Relaxed structures from a DFT study of the reaction PH2C(CH3)3(g) → PH2* + C(CH3)3* (dissociative adsorption; the two halves go to the two atoms of one dimer) at whichever two nearby dimer atoms give the lowest path (bare Si and bare Si) on clean Si(001)-2×1

They can include metastable forms and reference structures, such as a clean host or a free molecule. Learned potentials proposed many of the starting structures, and made any amorphous part.

A slab (C4H43PSi112), relaxed in r2SCAN+rVV10 with the first 64 atoms held:
160
Lattice="15.3748 0 0 0 15.3748 0 0 0 27.5" pbc="T T F"
H 1.922 0.789 6
H 5.766 0.789 6
H 9.609 0.789 6
H 13.453 0.789 6
H 1.922 3.055 6
H 5.766 3.055 6
H 9.609 3.055 6
H 13.453 3.055 6
H 1.922 4.633 6
H 5.766 4.633 6
H 9.609 4.633 6
H 13.453 4.633 6
H 1.922 6.899 6
H 5.766 6.899 6
H 9.609 6.899 6
H 13.453 6.899 6
H 1.922 8.476 6
H 5.766 8.476 6
H 9.609 8.476 6
H 13.453 8.476 6
H 1.922 10.742 6
H 5.766 10.742 6
H 9.609 10.742 6
H 13.453 10.742 6
H 1.922 12.32 6
H 5.766 12.32 6
H 9.609 12.32 6
H 13.453 12.32 6
H 1.922 14.586 6
H 5.766 14.586 6
H 9.609 14.586 6
H 13.453 14.586 6
Si 1.922 1.922 6.968
Si 5.766 1.922 6.968
Si 9.609 1.922 6.968
Si 13.453 1.922 6.968
Si 1.922 5.766 6.968
Si 5.766 5.766 6.968
Si 9.609 5.766 6.968
Si 13.453 5.766 6.968
Si 1.922 9.609 6.968
Si 5.766 9.609 6.968
Si 9.609 9.609 6.968
Si 13.453 9.609 6.968
Si 1.922 13.453 6.968
Si 5.766 13.453 6.968
Si 9.609 13.453 6.968
Si 13.453 13.453 6.968
Si 0 1.922 8.327
Si 3.844 1.922 8.327
Si 7.687 1.922 8.327
Si 11.531 1.922 8.327
Si 0 5.766 8.327
Si 3.844 5.766 8.327
Si 7.687 5.766 8.327
Si 11.531 5.766 8.327
Si 0 9.609 8.327
Si 3.844 9.609 8.327
Si 7.687 9.609 8.327
Si 11.531 9.609 8.327
Si 0 13.453 8.327
Si 3.844 13.453 8.327
Si 7.687 13.453 8.327
Si 11.531 13.453 8.327
Si 3.863 0 9.689
Si 7.625 0 9.681
Si 11.547 0 9.683
Si 15.312 0 9.681
Si 3.906 3.842 9.68
Si 7.675 3.841 9.685
Si 11.585 3.844 9.689
Si 15.349 3.843 9.685
Si 3.861 7.687 9.686
Si 7.636 7.687 9.679
Si 11.558 7.687 9.679
Si 15.309 7.687 9.679
Si 3.906 11.532 9.68
Si 7.675 11.533 9.685
Si 11.585 11.531 9.689
Si 15.35 11.532 9.685
Si 1.891 0 10.942
Si 9.579 0 10.939
Si 1.949 3.841 10.933
Si 1.888 7.687 10.937
Si 9.592 7.687 10.934
Si 1.949 11.534 10.933
Si 9.632 3.844 10.96
Si 9.632 11.531 10.961
Si 5.743 0 11.147
Si 13.426 0 11.137
Si 5.796 3.835 11.135
Si 13.474 3.851 11.148
Si 5.748 7.687 11.132
Si 13.432 7.687 11.143
Si 5.796 11.539 11.135
Si 13.474 11.524 11.148
Si 1.924 1.925 12.267
Si 9.609 1.913 12.275
Si 1.915 5.761 12.259
Si 9.669 5.775 12.265
Si 1.914 9.614 12.258
Si 9.668 9.599 12.265
Si 1.924 13.45 12.267
Si 9.609 13.462 12.276
Si 13.454 1.92 12.544
Si 5.758 5.762 12.533
Si 5.757 9.611 12.533
Si 13.455 13.455 12.544
Si 5.776 1.922 12.56
Si 13.431 5.77 12.559
Si 13.432 9.605 12.56
Si 5.776 13.452 12.559
Si 0.106 1.816 13.801
Si 7.802 1.797 13.821
Si 3.741 2.031 13.802
Si 11.432 2.015 13.804
Si 3.731 5.652 13.786
Si 7.809 5.78 13.751
Si 11.412 5.806 13.823
Si 0.097 5.872 13.794
Si 0.097 9.501 13.795
Si 7.808 9.593 13.75
Si 11.412 9.568 13.822
Si 3.73 9.725 13.785
Si 3.742 13.346 13.802
Si 11.433 13.362 13.804
Si 0.106 13.556 13.801
Si 7.801 13.577 13.822
Si 2.854 0.001 14.532
Si 0.985 3.847 14.534
Si 8.745 3.799 14.535
Si 2.854 7.688 14.512
Si 0.986 11.525 14.535
Si 8.742 11.574 14.535
Si 10.538 0.001 14.552
Si 8.707 7.687 14.823
Si 10.951 3.886 15.178
Si 0.64 7.686 15.246
Si 11.058 7.687 15.239
Si 10.949 11.489 15.173
Si 0.632 -0.001 15.255
Si 8.312 0 15.296
Si 3.215 3.846 15.26
Si 3.216 11.529 15.261
H 5.644 6.397 16.002
H 5.636 8.957 15.995
P 8.066 7.687 17.018
C 5.643 6.422 17.094
C 5.637 8.94 17.087
H 4.6 6.402 17.423
H 4.594 8.956 17.418
H 6.112 9.856 17.444
H 6.123 5.51 17.458
C 6.322 7.684 17.628
H 8.684 6.598 17.663
H 8.68 8.779 17.662
C 6.338 7.688 19.158
H 5.307 7.686 19.521
H 6.837 6.805 19.56
H 6.831 8.578 19.555

A slab (C4H43PSi112), relaxed in r2SCAN+rVV10 with the first 64 atoms held:
160
Lattice="15.3748 0 0 0 15.3748 0 0 0 27.5" pbc="T T F"
H 1.922 0.789 6
H 5.766 0.789 6
H 9.609 0.789 6
H 13.453 0.789 6
H 1.922 3.055 6
H 5.766 3.055 6
H 9.609 3.055 6
H 13.453 3.055 6
H 1.922 4.633 6
H 5.766 4.633 6
H 9.609 4.633 6
H 13.453 4.633 6
H 1.922 6.899 6
H 5.766 6.899 6
H 9.609 6.899 6
H 13.453 6.899 6
H 1.922 8.476 6
H 5.766 8.476 6
H 9.609 8.476 6
H 13.453 8.476 6
H 1.922 10.742 6
H 5.766 10.742 6
H 9.609 10.742 6
H 13.453 10.742 6
H 1.922 12.32 6
H 5.766 12.32 6
H 9.609 12.32 6
H 13.453 12.32 6
H 1.922 14.586 6
H 5.766 14.586 6
H 9.609 14.586 6
H 13.453 14.586 6
Si 1.922 1.922 6.968
Si 5.766 1.922 6.968
Si 9.609 1.922 6.968
Si 13.453 1.922 6.968
Si 1.922 5.766 6.968
Si 5.766 5.766 6.968
Si 9.609 5.766 6.968
Si 13.453 5.766 6.968
Si 1.922 9.609 6.968
Si 5.766 9.609 6.968
Si 9.609 9.609 6.968
Si 13.453 9.609 6.968
Si 1.922 13.453 6.968
Si 5.766 13.453 6.968
Si 9.609 13.453 6.968
Si 13.453 13.453 6.968
Si 0 1.922 8.327
Si 3.844 1.922 8.327
Si 7.687 1.922 8.327
Si 11.531 1.922 8.327
Si 0 5.766 8.327
Si 3.844 5.766 8.327
Si 7.687 5.766 8.327
Si 11.531 5.766 8.327
Si 0 9.609 8.327
Si 3.844 9.609 8.327
Si 7.687 9.609 8.327
Si 11.531 9.609 8.327
Si 0 13.453 8.327
Si 3.844 13.453 8.327
Si 7.687 13.453 8.327
Si 11.531 13.453 8.327
Si 3.878 0.002 9.688
Si 7.636 0.003 9.684
Si 11.551 0.002 9.687
Si 15.326 0.002 9.679
Si 3.896 3.841 9.679
Si 7.663 3.84 9.682
Si 11.586 3.844 9.682
Si 15.351 3.844 9.692
Si 3.876 7.687 9.687
Si 7.657 7.688 9.69
Si 11.566 7.689 9.685
Si 15.325 7.687 9.684
Si 3.884 11.532 9.681
Si 7.649 11.532 9.674
Si 11.572 11.527 9.684
Si 15.336 11.529 9.682
Si 1.911 0.007 10.939
Si 1.95 3.843 10.948
Si 9.627 3.838 10.938
Si 1.911 7.682 10.944
Si 1.925 11.531 10.94
Si 9.604 11.522 10.932
Si 9.586 0 10.954
Si 9.613 7.697 10.961
Si 13.438 0.004 11.131
Si 5.779 3.832 11.133
Si 13.469 3.852 11.148
Si 5.765 7.692 11.138
Si 13.444 7.689 11.148
Si 5.767 11.541 11.129
Si 13.457 11.521 11.142
Si 5.757 15.373 11.151
Si 9.536 13.441 12.243
Si 1.918 1.922 12.278
Si 9.609 1.925 12.282
Si 1.916 5.763 12.28
Si 9.663 5.758 12.257
Si 1.862 9.608 12.264
Si 9.612 9.619 12.288
Si 1.863 13.457 12.258
Si 13.446 1.923 12.545
Si 5.739 5.757 12.527
Si 5.804 9.623 12.535
Si 13.482 13.455 12.526
Si 5.763 1.922 12.565
Si 13.429 5.77 12.563
Si 13.462 9.607 12.567
Si 5.819 13.447 12.557
Si 7.775 5.756 13.748
Si 11.413 13.428 13.685
Si 0.092 1.82 13.804
Si 7.791 1.818 13.827
Si 3.731 2.037 13.824
Si 11.43 2.036 13.817
Si 3.732 5.646 13.821
Si 11.402 5.751 13.822
Si 0.087 5.87 13.805
Si 11.415 9.544 13.789
Si 0.116 9.597 13.826
Si 3.757 9.61 13.759
Si 7.804 9.771 13.837
Si 7.836 13.401 13.846
Si 0.116 13.471 13.819
Si 3.756 13.467 13.755
Si 2.757 0.047 14.537
Si 10.497 0.027 14.521
Si 0.976 3.847 14.539
Si 8.764 3.806 14.548
Si 2.774 7.644 14.533
Si 8.724 7.742 14.503
Si 2.695 11.54 14.522
Si 10.633 11.518 14.841
Si 10.924 7.663 15.149
Si 10.971 3.878 15.243
Si 0.57 7.712 15.232
Si 0.5 11.537 15.172
Si 8.291 15.324 15.189
Si 0.549 15.351 15.239
Si 3.2 3.843 15.277
Si 8.263 11.571 15.336
H 13.118 12.429 16.423
H 12.701 9.166 16.828
P 11.821 11.974 16.752
H 11.256 13.125 17.341
H 14.055 10.174 17.385
H 10.346 9.586 17.724
C 13.095 9.737 17.672
C 12.104 10.801 18.151
H 13.275 9.031 18.487
C 10.765 10.175 18.541
H 10.031 10.928 18.837
H 13.637 12.092 19.022
C 12.703 11.604 19.309
H 10.926 9.505 19.39
H 12.01 12.361 19.681
H 12.925 10.917 20.13

A slab (C4H43PSi112), relaxed in r2SCAN+rVV10 with the first 64 atoms held:
160
Lattice="15.3748 0 0 0 15.3748 0 0 0 27.5" pbc="T T F"
H 1.922 0.789 6
H 5.766 0.789 6
H 9.609 0.789 6
H 13.453 0.789 6
H 1.922 3.055 6
H 5.766 3.055 6
H 9.609 3.055 6
H 13.453 3.055 6
H 1.922 4.633 6
H 5.766 4.633 6
H 9.609 4.633 6
H 13.453 4.633 6
H 1.922 6.899 6
H 5.766 6.899 6
H 9.609 6.899 6
H 13.453 6.899 6
H 1.922 8.476 6
H 5.766 8.476 6
H 9.609 8.476 6
H 13.453 8.476 6
H 1.922 10.742 6
H 5.766 10.742 6
H 9.609 10.742 6
H 13.453 10.742 6
H 1.922 12.32 6
H 5.766 12.32 6
H 9.609 12.32 6
H 13.453 12.32 6
H 1.922 14.586 6
H 5.766 14.586 6
H 9.609 14.586 6
H 13.453 14.586 6
Si 1.922 1.922 6.968
Si 5.766 1.922 6.968
Si 9.609 1.922 6.968
Si 13.453 1.922 6.968
Si 1.922 5.766 6.968
Si 5.766 5.766 6.968
Si 9.609 5.766 6.968
Si 13.453 5.766 6.968
Si 1.922 9.609 6.968
Si 5.766 9.609 6.968
Si 9.609 9.609 6.968
Si 13.453 9.609 6.968
Si 1.922 13.453 6.968
Si 5.766 13.453 6.968
Si 9.609 13.453 6.968
Si 13.453 13.453 6.968
Si 0 1.922 8.327
Si 3.844 1.922 8.327
Si 7.687 1.922 8.327
Si 11.531 1.922 8.327
Si 0 5.766 8.327
Si 3.844 5.766 8.327
Si 7.687 5.766 8.327
Si 11.531 5.766 8.327
Si 0 9.609 8.327
Si 3.844 9.609 8.327
Si 7.687 9.609 8.327
Si 11.531 9.609 8.327
Si 0 13.453 8.327
Si 3.844 13.453 8.327
Si 7.687 13.453 8.327
Si 11.531 13.453 8.327
Si 3.869 0.001 9.689
Si 7.63 0.001 9.682
Si 3.901 3.843 9.68
Si 7.659 3.844 9.682
Si 11.569 3.846 9.693
Si 15.345 3.846 9.691
Si 3.866 7.685 9.687
Si 7.645 7.683 9.686
Si 11.569 7.687 9.675
Si 15.317 7.689 9.681
Si 3.9 11.534 9.675
Si 7.676 11.534 9.685
Si 11.591 11.533 9.686
Si 15.346 11.53 9.693
Si 11.552 15.371 9.679
Si 15.319 15.372 9.678
Si 1.896 -0.001 10.941
Si 1.946 3.843 10.939
Si 1.895 7.687 10.942
Si 9.613 7.677 10.933
Si 1.949 11.531 10.937
Si 9.59 15.37 10.937
Si 9.61 3.853 10.961
Si 9.641 11.534 10.953
Si 5.746 0.009 11.15
Si 5.782 3.837 11.138
Si 13.458 3.858 11.149
Si 5.751 7.677 11.137
Si 13.438 7.697 11.141
Si 5.787 11.544 11.122
Si 13.432 15.363 11.128
Si 13.467 11.52 11.162
Si 9.69 9.599 12.238
Si 1.924 1.922 12.267
Si 9.55 1.914 12.256
Si 1.916 5.764 12.269
Si 9.604 5.773 12.29
Si 1.919 9.611 12.267
Si 1.925 13.451 12.266
Si 9.606 13.459 12.284
Si 13.472 1.913 12.52
Si 5.747 9.617 12.509
Si 5.768 13.453 12.547
Si 5.784 1.927 12.566
Si 5.767 5.757 12.55
Si 13.431 5.783 12.56
Si 13.419 9.599 12.582
Si 13.45 13.456 12.557
Si 11.438 1.917 13.747
Si 7.812 9.594 13.672
Si 0.108 1.809 13.802
Si 7.813 1.907 13.824
Si 3.743 2.03 13.798
Si 3.739 5.649 13.798
Si 7.799 5.694 13.792
Si 0.095 5.876 13.8
Si 11.414 5.926 13.839
Si 0.098 9.503 13.8
Si 11.386 9.559 13.845
Si 3.741 9.723 13.798
Si 3.742 13.346 13.801
Si 11.426 13.354 13.827
Si 0.11 13.557 13.803
Si 7.784 13.576 13.818
Si 2.859 0.002 14.534
Si 0.975 3.846 14.533
Si 10.485 3.902 14.506
Si 2.866 7.685 14.523
Si 0.991 11.526 14.54
Si 8.72 11.567 14.519
Si 10.447 15.342 14.546
Si 8.575 7.68 14.826
Si 8.281 3.816 15.165
Si 0.647 7.69 15.246
Si 10.922 11.482 15.185
Si 8.238 0.039 15.255
Si 3.201 3.84 15.258
Si 10.937 7.728 15.33
Si 3.223 11.532 15.267
Si 0.634 15.371 15.262
H 6.162 8.795 16.394
H 6.263 5.492 16.616
P 7.392 8.187 16.73
H 4.975 6.577 17.185
H 8.048 9.251 17.384
C 5.883 6.044 17.479
H 8.604 5.645 17.65
C 6.937 6.991 18.06
H 5.607 5.308 18.238
C 8.197 6.231 18.477
H 8.976 6.903 18.844
H 5.489 8.378 18.935
C 6.357 7.786 19.233
H 7.939 5.538 19.281
H 7.099 8.452 19.676
H 6.032 7.083 20.004

A slab (C4H43PSi112), relaxed in r2SCAN+rVV10 with the first 64 atoms held:
160
Lattice="15.3748 0 0 0 15.3748 0 0 0 27.5" pbc="T T F"
H 1.922 0.789 6
H 5.766 0.789 6
H 9.609 0.789 6
H 13.453 0.789 6
H 1.922 3.055 6
H 5.766 3.055 6
H 9.609 3.055 6
H 13.453 3.055 6
H 1.922 4.633 6
H 5.766 4.633 6
H 9.609 4.633 6
H 13.453 4.633 6
H 1.922 6.899 6
H 5.766 6.899 6
H 9.609 6.899 6
H 13.453 6.899 6
H 1.922 8.476 6
H 5.766 8.476 6
H 9.609 8.476 6
H 13.453 8.476 6
H 1.922 10.742 6
H 5.766 10.742 6
H 9.609 10.742 6
H 13.453 10.742 6
H 1.922 12.32 6
H 5.766 12.32 6
H 9.609 12.32 6
H 13.453 12.32 6
H 1.922 14.586 6
H 5.766 14.586 6
H 9.609 14.586 6
H 13.453 14.586 6
Si 1.922 1.922 6.968
Si 5.766 1.922 6.968
Si 9.609 1.922 6.968
Si 13.453 1.922 6.968
Si 1.922 5.766 6.968
Si 5.766 5.766 6.968
Si 9.609 5.766 6.968
Si 13.453 5.766 6.968
Si 1.922 9.609 6.968
Si 5.766 9.609 6.968
Si 9.609 9.609 6.968
Si 13.453 9.609 6.968
Si 1.922 13.453 6.968
Si 5.766 13.453 6.968
Si 9.609 13.453 6.968
Si 13.453 13.453 6.968
Si 0 1.922 8.327
Si 3.844 1.922 8.327
Si 7.687 1.922 8.327
Si 11.531 1.922 8.327
Si 0 5.766 8.327
Si 3.844 5.766 8.327
Si 7.687 5.766 8.327
Si 11.531 5.766 8.327
Si 0 9.609 8.327
Si 3.844 9.609 8.327
Si 7.687 9.609 8.327
Si 11.531 9.609 8.327
Si 0 13.453 8.327
Si 3.844 13.453 8.327
Si 7.687 13.453 8.327
Si 11.531 13.453 8.327
Si 3.878 0 9.692
Si 7.653 0 9.695
Si 11.575 0 9.676
Si 15.328 0 9.677
Si 3.888 3.842 9.671
Si 7.654 3.844 9.678
Si 11.569 3.843 9.695
Si 15.34 3.843 9.694
Si 3.875 7.687 9.69
Si 7.64 7.687 9.685
Si 11.573 7.687 9.671
Si 15.329 7.687 9.676
Si 3.888 11.533 9.672
Si 7.654 11.531 9.678
Si 11.569 11.532 9.696
Si 15.34 11.532 9.694
Si 1.903 0 10.941
Si 9.629 0 10.946
Si 1.941 3.844 10.941
Si 1.902 7.687 10.943
Si 9.617 7.689 10.921
Si 1.94 11.531 10.94
Si 9.604 3.851 10.956
Si 9.603 11.527 10.957
Si 13.449 0 11.133
Si 5.767 3.839 11.116
Si 13.447 7.687 11.127
Si 5.767 11.535 11.117
Si 5.764 0 11.155
Si 13.454 3.843 11.16
Si 5.756 7.688 11.151
Si 13.454 11.531 11.16
Si 1.92 1.922 12.268
Si 9.607 1.922 12.276
Si 1.925 5.765 12.27
Si 9.583 5.785 12.256
Si 1.925 9.61 12.27
Si 9.583 9.593 12.258
Si 1.92 13.453 12.267
Si 9.607 13.455 12.28
Si 5.761 1.934 12.545
Si 5.769 5.743 12.532
Si 5.768 9.632 12.532
Si 5.761 13.441 12.545
Si 13.448 1.91 12.56
Si 13.456 5.782 12.554
Si 13.457 9.593 12.553
Si 13.448 13.465 12.559
Si 0.106 1.808 13.806
Si 11.421 1.801 13.822
Si 3.737 2.036 13.802
Si 7.784 2.027 13.803
Si 3.753 5.643 13.789
Si 7.797 5.708 13.763
Si 11.406 5.833 13.781
Si 0.113 5.879 13.81
Si 0.114 9.494 13.81
Si 11.407 9.54 13.779
Si 3.752 9.733 13.789
Si 7.797 9.667 13.764
Si 3.736 13.34 13.801
Si 7.782 13.344 13.806
Si 0.106 13.565 13.805
Si 11.421 13.573 13.822
Si 2.865 0.001 14.534
Si 0.985 3.841 14.537
Si 10.495 3.818 14.526
Si 2.916 7.688 14.513
Si 0.984 11.532 14.536
Si 10.499 11.555 14.527
Si 8.659 15.372 14.545
Si 8.264 7.687 14.951
Si 10.685 7.687 15.082
Si 8.281 3.87 15.218
Si 0.706 7.686 15.25
Si 8.285 11.502 15.218
Si 0.642 -0.001 15.265
Si 10.882 0 15.281
Si 3.21 3.847 15.262
Si 3.209 11.53 15.262
H 13.294 6.782 16.291
H 13.31 8.55 16.268
P 6.899 7.681 16.764
C 12.917 7.677 16.797
C 11.393 7.692 16.865
H 11.235 5.528 17.126
H 11.291 9.863 17.098
H 7.5 6.604 17.467
H 7.544 8.696 17.518
C 10.898 6.449 17.609
H 9.835 9.023 17.643
C 10.924 8.957 17.589
H 9.808 6.415 17.674
H 13.346 7.686 17.806
H 11.296 6.45 18.629
H 11.312 8.959 18.613

A slab (C4H43PSi112), relaxed in r2SCAN+rVV10 with the first 64 atoms held:
160
Lattice="15.3748 0 0 0 15.3748 0 0 0 27.5" pbc="T T F"
H 1.922 0.789 6
H 5.766 0.789 6
H 9.609 0.789 6
H 13.453 0.789 6
H 1.922 3.055 6
H 5.766 3.055 6
H 9.609 3.055 6
H 13.453 3.055 6
H 1.922 4.633 6
H 5.766 4.633 6
H 9.609 4.633 6
H 13.453 4.633 6
H 1.922 6.899 6
H 5.766 6.899 6
H 9.609 6.899 6
H 13.453 6.899 6
H 1.922 8.476 6
H 5.766 8.476 6
H 9.609 8.476 6
H 13.453 8.476 6
H 1.922 10.742 6
H 5.766 10.742 6
H 9.609 10.742 6
H 13.453 10.742 6
H 1.922 12.32 6
H 5.766 12.32 6
H 9.609 12.32 6
H 13.453 12.32 6
H 1.922 14.586 6
H 5.766 14.586 6
H 9.609 14.586 6
H 13.453 14.586 6
Si 1.922 1.922 6.968
Si 5.766 1.922 6.968
Si 9.609 1.922 6.968
Si 13.453 1.922 6.968
Si 1.922 5.766 6.968
Si 5.766 5.766 6.968
Si 9.609 5.766 6.968
Si 13.453 5.766 6.968
Si 1.922 9.609 6.968
Si 5.766 9.609 6.968
Si 9.609 9.609 6.968
Si 13.453 9.609 6.968
Si 1.922 13.453 6.968
Si 5.766 13.453 6.968
Si 9.609 13.453 6.968
Si 13.453 13.453 6.968
Si 0 1.922 8.327
Si 3.844 1.922 8.327
Si 7.687 1.922 8.327
Si 11.531 1.922 8.327
Si 0 5.766 8.327
Si 3.844 5.766 8.327
Si 7.687 5.766 8.327
Si 11.531 5.766 8.327
Si 0 9.609 8.327
Si 3.844 9.609 8.327
Si 7.687 9.609 8.327
Si 11.531 9.609 8.327
Si 0 13.453 8.327
Si 3.844 13.453 8.327
Si 7.687 13.453 8.327
Si 11.531 13.453 8.327
Si 3.859 0 9.685
Si 7.617 0 9.674
Si 11.548 0 9.68
Si 15.314 0 9.678
Si 3.903 3.841 9.677
Si 7.68 3.844 9.687
Si 11.589 3.845 9.691
Si 15.35 3.846 9.69
Si 3.858 7.687 9.684
Si 7.631 7.687 9.677
Si 11.561 7.687 9.68
Si 15.31 7.687 9.686
Si 3.903 11.534 9.677
Si 7.68 11.531 9.687
Si 11.589 11.529 9.691
Si 15.35 11.529 9.691
Si 1.89 0 10.941
Si 9.572 0 10.921
Si 1.95 3.844 10.938
Si 1.891 7.687 10.945
Si 9.592 7.687 10.924
Si 1.95 11.531 10.938
Si 9.639 3.855 10.965
Si 9.639 11.519 10.966
Si 5.737 0 11.14
Si 13.429 0 11.133
Si 5.793 3.831 11.124
Si 5.742 7.687 11.128
Si 5.793 11.543 11.124
Si 13.473 3.858 11.158
Si 13.43 7.687 11.154
Si 13.473 11.517 11.159
Si 1.924 1.923 12.265
Si 9.599 1.91 12.26
Si 1.927 5.762 12.27
Si 9.656 5.791 12.272
Si 1.928 9.612 12.27
Si 9.656 9.583 12.272
Si 1.924 13.452 12.266
Si 9.6 13.466 12.261
Si 5.769 1.92 12.55
Si 13.462 1.917 12.543
Si 5.757 5.752 12.516
Si 5.757 9.622 12.517
Si 5.769 13.455 12.549
Si 13.462 13.457 12.543
Si 13.436 5.778 12.584
Si 13.436 9.596 12.585
Si 7.792 5.806 13.733
Si 7.791 9.568 13.734
Si 0.111 1.814 13.804
Si 7.794 1.793 13.809
Si 3.74 2.03 13.8
Si 11.427 1.996 13.777
Si 3.753 5.642 13.791
Si 11.397 5.757 13.849
Si 0.113 5.874 13.809
Si 0.114 9.5 13.809
Si 11.397 9.616 13.85
Si 3.753 9.734 13.792
Si 3.741 13.346 13.801
Si 11.428 13.38 13.779
Si 0.111 13.559 13.804
Si 7.794 13.582 13.809
Si 2.859 0 14.536
Si 0.998 3.844 14.538
Si 8.706 3.809 14.525
Si 2.916 7.688 14.511
Si 0.999 11.53 14.539
Si 8.704 11.565 14.525
Si 10.523 0 14.551
Si 8.391 7.686 15.019
Si 10.814 7.686 15.131
Si 10.917 3.83 15.171
Si 0.712 7.686 15.236
Si 10.914 11.544 15.169
Si 0.635 -0.001 15.26
Si 8.293 0 15.296
Si 3.226 3.841 15.264
Si 3.227 11.534 15.266
H 13.357 6.774 16.381
H 13.379 8.543 16.376
P 6.954 7.676 16.778
C 12.981 7.665 16.892
C 11.455 7.684 16.952
H 11.311 5.519 17.262
H 11.376 9.853 17.255
H 7.55 6.604 17.494
H 7.59 8.685 17.549
H 9.865 6.409 17.749
C 10.956 6.45 17.707
C 10.989 8.935 17.7
H 9.899 9.011 17.732
H 13.403 7.663 17.905
H 11.327 6.488 18.738
H 11.348 8.888 18.734

A slab (C4H43PSi112), relaxed in r2SCAN+rVV10 with the first 64 atoms held:
160
Lattice="15.3748 0 0 0 15.3748 0 0 0 27.5" pbc="T T F"
H 1.922 0.789 6
H 5.766 0.789 6
H 9.609 0.789 6
H 13.453 0.789 6
H 1.922 3.055 6
H 5.766 3.055 6
H 9.609 3.055 6
H 13.453 3.055 6
H 1.922 4.633 6
H 5.766 4.633 6
H 9.609 4.633 6
H 13.453 4.633 6
H 1.922 6.899 6
H 5.766 6.899 6
H 9.609 6.899 6
H 13.453 6.899 6
H 1.922 8.476 6
H 5.766 8.476 6
H 9.609 8.476 6
H 13.453 8.476 6
H 1.922 10.742 6
H 5.766 10.742 6
H 9.609 10.742 6
H 13.453 10.742 6
H 1.922 12.32 6
H 5.766 12.32 6
H 9.609 12.32 6
H 13.453 12.32 6
H 1.922 14.586 6
H 5.766 14.586 6
H 9.609 14.586 6
H 13.453 14.586 6
Si 1.922 1.922 6.968
Si 5.766 1.922 6.968
Si 9.609 1.922 6.968
Si 13.453 1.922 6.968
Si 1.922 5.766 6.968
Si 5.766 5.766 6.968
Si 9.609 5.766 6.968
Si 13.453 5.766 6.968
Si 1.922 9.609 6.968
Si 5.766 9.609 6.968
Si 9.609 9.609 6.968
Si 13.453 9.609 6.968
Si 1.922 13.453 6.968
Si 5.766 13.453 6.968
Si 9.609 13.453 6.968
Si 13.453 13.453 6.968
Si 0 1.922 8.327
Si 3.844 1.922 8.327
Si 7.687 1.922 8.327
Si 11.531 1.922 8.327
Si 0 5.766 8.327
Si 3.844 5.766 8.327
Si 7.687 5.766 8.327
Si 11.531 5.766 8.327
Si 0 9.609 8.327
Si 3.844 9.609 8.327
Si 7.687 9.609 8.327
Si 11.531 9.609 8.327
Si 0 13.453 8.327
Si 3.844 13.453 8.327
Si 7.687 13.453 8.327
Si 11.531 13.453 8.327
Si 3.864 0 9.689
Si 7.626 0 9.682
Si 11.547 0 9.683
Si 15.312 0 9.68
Si 3.906 3.842 9.681
Si 7.674 3.841 9.686
Si 11.585 3.844 9.689
Si 15.349 3.843 9.685
Si 3.861 7.687 9.686
Si 7.636 7.687 9.679
Si 11.558 7.687 9.679
Si 15.309 7.687 9.679
Si 3.906 11.533 9.68
Si 7.675 11.533 9.686
Si 11.585 11.531 9.689
Si 15.35 11.532 9.685
Si 1.891 0 10.941
Si 9.579 0 10.94
Si 1.949 3.841 10.933
Si 1.888 7.687 10.938
Si 9.592 7.687 10.934
Si 1.949 11.534 10.933
Si 9.632 3.844 10.961
Si 9.632 11.531 10.961
Si 5.743 0 11.148
Si 13.426 0 11.136
Si 5.795 3.834 11.136
Si 13.475 3.852 11.147
Si 5.748 7.687 11.132
Si 13.432 7.687 11.143
Si 5.795 11.54 11.137
Si 13.474 11.523 11.147
Si 1.924 1.924 12.265
Si 9.61 1.914 12.276
Si 1.915 5.761 12.259
Si 9.668 5.776 12.264
Si 1.915 9.614 12.259
Si 9.668 9.599 12.264
Si 1.924 13.451 12.266
Si 9.61 13.462 12.276
Si 13.456 1.921 12.542
Si 5.758 5.762 12.534
Si 5.757 9.612 12.534
Si 13.456 13.454 12.542
Si 5.775 1.921 12.562
Si 13.431 5.77 12.559
Si 13.432 9.604 12.559
Si 5.775 13.454 12.561
Si 0.105 1.815 13.798
Si 7.804 1.797 13.824
Si 3.739 2.029 13.803
Si 11.435 2.017 13.803
Si 3.73 5.652 13.786
Si 7.809 5.78 13.751
Si 11.412 5.807 13.822
Si 0.097 5.871 13.793
Si 0.097 9.501 13.794
Si 7.809 9.593 13.75
Si 11.412 9.566 13.822
Si 3.73 9.725 13.787
Si 3.739 13.348 13.804
Si 11.436 13.359 13.803
Si 0.105 13.557 13.798
Si 7.803 13.578 13.824
Si 2.843 0.001 14.532
Si 0.984 3.846 14.533
Si 8.745 3.8 14.536
Si 2.853 7.689 14.513
Si 0.984 11.526 14.534
Si 8.742 11.574 14.535
Si 10.55 0.001 14.551
Si 8.708 7.687 14.823
Si 10.951 3.888 15.175
Si 0.639 7.686 15.246
Si 11.059 7.687 15.24
Si 10.949 11.488 15.172
Si 0.621 -0.001 15.258
Si 8.326 0 15.294
Si 3.213 3.846 15.26
Si 3.214 11.531 15.261
H 5.636 6.416 16.002
H 5.642 8.976 16.005
P 8.068 7.689 17.019
C 5.639 6.435 17.094
C 5.645 8.953 17.098
H 4.597 6.419 17.426
H 4.603 8.974 17.431
H 6.115 5.52 17.452
H 6.126 9.866 17.458
C 6.325 7.692 17.632
H 8.684 6.597 17.663
H 8.687 8.779 17.662
C 6.345 7.69 19.162
H 5.315 7.692 19.528
H 6.84 6.802 19.559
H 6.844 8.575 19.561
